Relaxed surfaces of CaHgSn (P63mc)

Miller indices refer to the conventional cell with roughly a = 4.8 Å, c = 7.7 Å. A slab's termination, or an adsorbate's site, needn't be the most stable one. Unless it was free, the lattice is the bulk crystal's, which may come from another functional.

A (10-12) slab (10 Ca, 10 Hg and 10 Sn atoms), relaxed in r2SCAN with the first 8 atoms held:
30
Lattice="4.8348 0 0 0 11.4466 0 0 0 27.9736" pbc="T T F"
Sn 2.417 9.223 11.9
Hg 2.417 6.637 13.219
Sn 0 1.457 13.803
Ca 2.417 3.609 14.065
Ca 0 9.333 14.065
Hg 2.417 11.339 14.171
Sn 0 6.16 14.754
Hg 0 3.574 16.074
Sn 0 7.736 7.934
Hg 2.417 2.353 7.955
Ca 0 4.268 8.336
Ca 2.417 9.937 8.297
Sn 0 0.857 8.92
Hg 2.417 6.565 8.868
Hg 0 9.724 10.336
Sn 2.417 4.511 10.939
Ca 2.417 0.906 11.197
Hg 0 2.91 11.229
Ca 0 6.692 11.23
Sn 2.417 9.884 16.67
Ca 2.417 6.448 16.788
Ca 0 0.56 17.08
Hg 0 8.338 17.165
Sn 2.417 3.232 17.586
Hg 2.417 0.843 19.215
Hg 2.417 5.515 19.646
Ca 0 3.316 19.723
Sn 0 6.986 19.799
Ca 2.417 9.252 19.967
Sn 0 0.115 20.579

A (10-12) slab (20 Ca, 20 Hg and 20 Sn atoms), relaxed in r2SCAN with the first 24 atoms held:
60
Lattice="9.6695 0 0 0 11.4466 0 0 0 29.2928" pbc="T T F"
Sn 2.417 9.223 11.9
Sn 7.252 9.223 11.9
Hg 2.417 6.637 13.219
Hg 7.252 6.637 13.219
Sn 0 1.457 13.803
Sn 4.835 1.457 13.803
Ca 2.417 3.609 14.065
Ca 7.252 3.609 14.065
Ca 0 9.333 14.065
Ca 4.835 9.333 14.065
Hg 2.417 11.339 14.171
Hg 7.252 11.339 14.171
Sn 0 6.16 14.754
Sn 4.835 6.16 14.754
Hg 0 3.574 16.074
Hg 4.835 3.574 16.074
Sn 2.417 9.841 16.657
Sn 7.252 9.841 16.657
Ca 0 0.546 16.919
Ca 4.835 0.546 16.919
Ca 2.417 6.269 16.919
Ca 7.252 6.269 16.919
Hg 0 8.276 17.025
Hg 4.835 8.276 17.025
Sn 4.842 7.706 7.931
Sn 9.663 7.705 7.924
Hg 2.416 2.239 8.004
Ca 2.418 9.926 8.296
Ca 7.252 9.919 8.291
Ca 0.099 4.23 8.442
Ca 4.735 4.229 8.445
Hg 7.254 6.508 8.831
Sn 4.894 0.875 8.881
Sn 9.609 0.874 8.881
Hg 2.416 6.571 8.88
Hg 0.011 9.782 10.334
Hg 4.824 9.783 10.338
Sn 7.252 4.475 10.91
Sn 2.416 4.509 10.967
Ca 7.25 0.918 11.142
Ca 2.419 0.879 11.18
Hg 0.007 2.868 11.239
Hg 4.827 2.872 11.243
Ca 4.84 6.722 11.227
Ca 9.664 6.723 11.228
Sn 2.406 3.067 17.553
Sn 7.264 3.068 17.555
Hg 2.386 0.638 19.103
Hg 7.282 0.637 19.099
Sn 0.003 6.79 19.598
Ca 4.835 3.238 19.736
Ca 0.001 3.345 19.689
Sn 4.835 6.72 19.656
Hg 2.43 5.288 19.802
Hg 7.243 5.292 19.803
Ca 2.92 9.138 19.823
Ca 6.752 9.137 19.825
Sn 4.837 0.163 20.543
Sn 9.667 0.495 20.821
Hg 0.001 9.252 20.861

A (0001) slab (4 Ca, 4 Hg and 4 Sn atoms), relaxed in r2SCAN with the first 4 atoms held:
12
Lattice="4.8348 0 0 -2.4174 4.187 0 0 0 29.1824" pbc="T T F"
Sn 0 2.791 12.21
Ca 0 0 13.868
Hg 0 2.791 15.314
Sn 2.417 1.396 16.112
Hg 0 2.791 8.126
Sn 2.417 1.396 8.248
Ca 0 0 9.905
Hg 2.417 1.396 11.349
Ca 0 0 17.752
Hg 2.417 1.396 19.197
Sn 0 2.791 20.162
Ca 0 0 21.522

A (10-13) slab (20 Ca, 20 Hg and 20 Sn atoms), relaxed in r2SCAN with the first 22 atoms held:
60
Lattice="9.6695 0 0 2.4174 14.7879 0 0 0 26.1322" pbc="T T F"
Ca 2.417 10.78 11.929
Ca 7.252 10.78 11.929
Sn 2.417 7.534 11.993
Sn 7.252 7.534 11.993
Hg 4.835 12.729 12.42
Hg 9.67 12.729 12.42
Sn 2.417 14.335 12.362
Sn 7.252 14.335 12.362
Hg 2.417 4.742 12.789
Hg 7.252 4.742 12.789
Ca 2.417 1.608 13.034
Ca 7.252 1.608 13.034
Ca 4.835 7.224 14.139
Ca 9.67 7.224 14.139
Sn 4.835 3.978 14.203
Sn 9.67 3.978 14.203
Hg 2.417 9.172 14.63
Hg 7.252 9.172 14.63
Sn 4.835 10.779 14.571
Sn 9.67 10.779 14.571
Hg 4.835 1.185 14.998
Hg 9.67 1.185 14.998
Sn 9.668 0.122 7.546
Ca 9.669 3.28 7.735
Sn 9.665 6.767 7.778
Sn 4.839 6.888 7.851
Hg 2.457 5.515 8.502
Hg 7.212 5.511 8.499
Ca 2.407 8.862 8.573
Ca 7.264 8.875 8.569
Hg 2.424 12.386 8.775
Hg 7.251 12.64 8.825
Ca 4.91 14.421 9.595
Ca 9.595 14.417 9.596
Sn 4.852 11.08 9.733
Sn 9.653 11.068 9.696
Sn 2.373 3.107 10.133
Sn 7.295 3.116 10.141
Hg 9.667 1.42 10.204
Hg 4.828 8.297 10.536
Hg 9.678 8.284 10.533
Hg 4.836 1.79 10.573
Ca 4.83 5.183 10.74
Ca 9.675 5.199 10.863
Ca 7.251 12.869 15.078
Ca 2.419 12.941 15.376
Ca 2.417 3.79 16.338
Ca 7.252 3.854 16.32
Sn 2.349 0.611 16.53
Sn 7.32 0.64 16.534
Hg 4.727 5.845 16.826
Hg 9.785 5.878 16.817
Sn 7.249 7.182 16.872
Sn 2.43 7.532 17.128
Hg 5.119 12.605 17.174
Hg 9.391 12.623 17.17
Ca 5.182 9.422 17.567
Ca 9.328 9.427 17.561
Ca 4.834 0.029 18.344
Sn 7.256 11.668 18.834

A (20-23) slab (14 Ca, 14 Hg and 14 Sn atoms), relaxed in r2SCAN with the first 16 atoms held:
42
Lattice="4.8348 0 0 2.4174 20.0345 0 0 0 25.6211" pbc="T T F"
Sn 2.417 16.787 10.819
Sn 4.835 1.542 11.091
Hg 4.835 10.5 11.134
Hg 4.835 15.29 11.406
Ca 2.417 13.289 11.587
Ca 4.835 7.624 12.403
Sn 2.417 5.457 12.45
Sn 2.417 10.247 12.722
Hg 2.417 19.205 12.765
Hg 4.835 3.961 13.037
Ca 2.417 1.959 13.218
Ca 2.417 16.329 14.034
Sn 4.835 14.162 14.081
Hg 2.417 7.875 14.396
Sn 4.835 18.952 14.353
Hg 2.417 12.665 14.668
Sn 4.835 19.561 7.391
Ca 4.835 1.794 7.472
Sn 2.417 4.239 7.682
Hg 2.417 14.208 8.26
Ca 4.835 16.208 8.291
Hg 2.417 18.586 8.505
Sn 4.835 8.183 9.107
Ca 2.417 10.311 9.097
Hg 2.417 6.684 9.38
Sn 4.835 12.883 9.377
Hg 2.417 2.068 9.553
Ca 4.835 4.7 9.942
Ca 4.835 19.076 10.764
Ca 4.835 10.689 14.747
Ca 2.417 4.969 15.785
Sn 4.835 2.869 16.017
Sn 4.835 7.519 15.963
Hg 4.835 16.69 16.128
Hg 2.417 1.391 16.178
Ca 2.417 19.311 16.461
Sn 2.417 11.704 17.505
Ca 4.835 13.883 17.496
Sn 2.417 16.193 17.599
Hg 4.835 10.214 17.709
Ca 2.417 8.221 17.896
Hg 4.835 5.389 18.462
